Relaxed surfaces of SrTiB2O6 (R-3)

Miller indices refer to the conventional cell with roughly a = 5.0 Å, c = 16.4 Å. A slab's termination, or an adsorbate's site, needn't be the most stable one. Unless it was free, the lattice is the bulk crystal's, which may come from another functional.

A (10-14) slab (8 B, 24 O, 4 Sr and 4 Ti atoms), relaxed in r2SCAN:
40
Lattice="4.9159 0 0 0 7.8231 0 0 0 26.2752" pbc="T T F"
O 4.685 5.603 8.002
O 1.08 1.969 8.198
B 0.064 6.778 8.531
O 3.645 2.428 8.624
Sr 2.408 4.783 8.663
O 1.414 7.161 8.711
B 0.069 2.589 8.88
Ti 2.461 0.909 8.965
O 4.022 7.642 9.109
O 0.455 3.474 9.875
O 2.079 1.126 10.766
O 3.396 4.991 11.071
B 2.497 2.152 11.628
O 1.133 5.523 11.563
Sr 4.845 7.758 11.617
Ti 0.023 3.923 11.654
O 3.836 2.296 11.814
B 2.474 5.682 11.825
O 1.577 2.872 12.317
O 2.888 6.624 12.724
O 4.486 4.288 13.552
O 0.881 0.217 13.958
B 4.9 5.231 14.45
O 3.538 0.793 14.462
B 4.877 0.937 14.647
Ti 2.435 6.989 14.621
Sr 2.529 3.155 14.658
O 1.325 5.389 14.712
O 3.978 5.921 15.205
O 0.379 1.963 15.509
O 2.003 7.438 16.4
O 3.352 3.27 17.166
Ti 4.913 2.18 17.31
B 2.389 0.501 17.395
O 1.044 3.751 17.564
Sr 0.05 6.129 17.612
O 3.729 0.661 17.651
B 2.394 4.134 17.744
O 1.378 1.12 18.077
O 2.689 5.309 18.273

A (01-12) slab (6 B, 18 O, 3 Sr and 3 Ti atoms), relaxed in r2SCAN:
30
Lattice="4.9159 0 0 0 6.0855 0 0 0 28.8289" pbc="T T F"
O 1.16 3.103 9.323
B 4.71 3.059 9.485
O 3.849 4.145 9.546
O 4.026 1.912 9.809
Ti 2.544 3.032 10.585
Sr 4.899 5.983 10.821
O 2.028 1.31 11.391
O 1.17 3.945 11.766
O 3.721 3.625 12.153
B 0.119 3.42 12.489
B 2.433 0.785 12.601
O 3.766 0.658 12.879
O 1.502 0.258 13.456
O 0.417 2.792 13.677
Ti 0 1.057 14.414
Sr 2.458 4.1 14.414
O 4.499 5.408 15.152
O 3.414 1.856 15.373
O 1.15 1.456 15.95
B 2.483 1.33 16.228
B 4.797 4.78 16.34
O 1.195 4.575 16.676
O 3.746 4.255 17.063
O 2.888 0.804 17.438
Sr 0.017 2.217 18.008
Ti 2.372 5.168 18.244
O 0.89 0.202 19.02
O 1.067 4.055 19.283
B 0.206 5.141 19.344
O 3.756 5.097 19.506

A (10-17) slab (24 B, 72 O, 12 Sr and 12 Ti atoms), relaxed in r2SCAN:
120
Lattice="9.8319 0 0 -2.458 11.2986 0 0 0 27.5703" pbc="T T F"
O 6.186 8.636 7.877
O 1.217 8.446 8.004
O -1.146 8.745 8.075
Sr -2.308 10.849 8.057
B 0.138 9.182 8.345
O 3.838 8.686 8.394
B 5.067 9.236 8.425
O 4.831 4.218 8.7
O -0.307 4.329 8.686
Ti 7.4 7.545 8.94
O 0.218 10.441 8.912
B 4.954 5.501 9.001
B 0.006 5.563 9.041
O 6.236 6.102 9.013
Ti 2.496 7.535 8.985
O 5.312 10.479 8.992
O 1.33 6.005 9.142
O 3.901 6.273 9.496
O -0.972 6.494 9.495
Sr 7.294 3.79 9.677
Sr 2.523 3.876 9.735
O 0.971 0.966 9.818
O 5.906 0.975 9.92
O 3.596 1.554 10.207
O 8.534 1.569 10.185
B 0.038 1.796 10.406
B 4.932 1.779 10.435
O 6.967 8.347 10.55
Ti 2.532 0.024 10.626
Ti 7.349 0.075 10.679
O 2.162 8.259 10.654
O 0.482 2.869 11.119
B 2.551 9.542 11.061
B 7.416 9.573 11.099
O 5.325 2.874 11.159
O -1.072 9.747 11.167
O 3.874 9.776 11.225
O 1.591 10.427 11.433
O 6.516 10.479 11.531
Sr 4.834 7.434 11.749
Sr -0.028 7.476 11.805
O 8.257 4.537 11.948
O 3.34 4.555 12.021
O 1.086 5.239 12.316
O 6.005 5.232 12.281
O 2.081 0.754 12.415
O 6.946 0.8 12.47
B 7.353 5.44 12.457
B 2.426 5.454 12.511
Ti -0.022 3.673 12.777
Ti 4.902 3.68 12.824
O 7.791 6.609 13.022
B 2.442 1.9 13.081
B 7.344 1.94 13.115
O 2.861 6.628 13.069
O 3.768 2.166 13.341
O 8.684 2.179 13.313
O 1.483 2.714 13.641
O 6.425 2.791 13.684
Sr 2.437 11.196 13.78
Sr -2.437 11.262 13.791
O 0.975 8.446 13.929
O 5.865 8.369 13.886
O -1.31 8.993 14.229
O 3.606 8.981 14.258
O -0.403 4.532 14.501
O 4.499 4.551 14.548
B 4.946 9.22 14.455
B 0.016 9.26 14.489
Ti 7.388 7.48 14.747
Ti 2.48 7.487 14.793
B 0.032 5.706 15.059
B 4.937 5.72 15.114
O 5.343 10.359 15.1
O 0.377 10.405 15.156
O 1.372 5.921 15.254
O 6.284 5.928 15.289
O -0.882 6.604 15.549
O 4.033 6.623 15.622
Sr 2.486 3.684 15.765
Sr 7.456 3.726 15.821
O 5.774 0.681 16.039
O 0.867 0.733 16.138
O 8.416 1.384 16.345
O 3.53 1.413 16.403
O 6.965 8.286 16.411
B -0.093 1.617 16.509
B 4.874 1.587 16.471
O 1.976 8.291 16.452
O 0.296 2.901 16.916
Ti -0.074 11.136 16.945
Ti 4.941 11.085 16.891
O 5.323 2.812 17.021
B 7.358 9.38 17.135
B 2.42 9.363 17.164
O -1.138 9.606 17.363
O 3.756 9.591 17.385
O 6.383 10.185 17.651
Sr -0.065 7.284 17.835
O 1.487 10.194 17.752
Sr 4.996 7.37 17.893
O 3.43 4.666 18.075
O 8.388 4.886 18.074
O 1.128 5.155 18.428
B 2.452 5.597 18.53
O 6.978 0.681 18.579
Ti -0.038 3.625 18.586
Ti 4.89 3.615 18.631
O 6.054 5.058 18.557
B 7.336 5.659 18.569
O 2.24 0.719 18.659
O 2.765 6.831 18.885
O 7.459 6.942 18.87
B 7.223 1.924 19.145
B 2.32 1.978 19.225
O 8.452 2.474 19.176
Sr 4.766 0.311 19.513
O 3.604 2.415 19.495
O 1.241 2.714 19.566
O 6.104 2.524 19.693
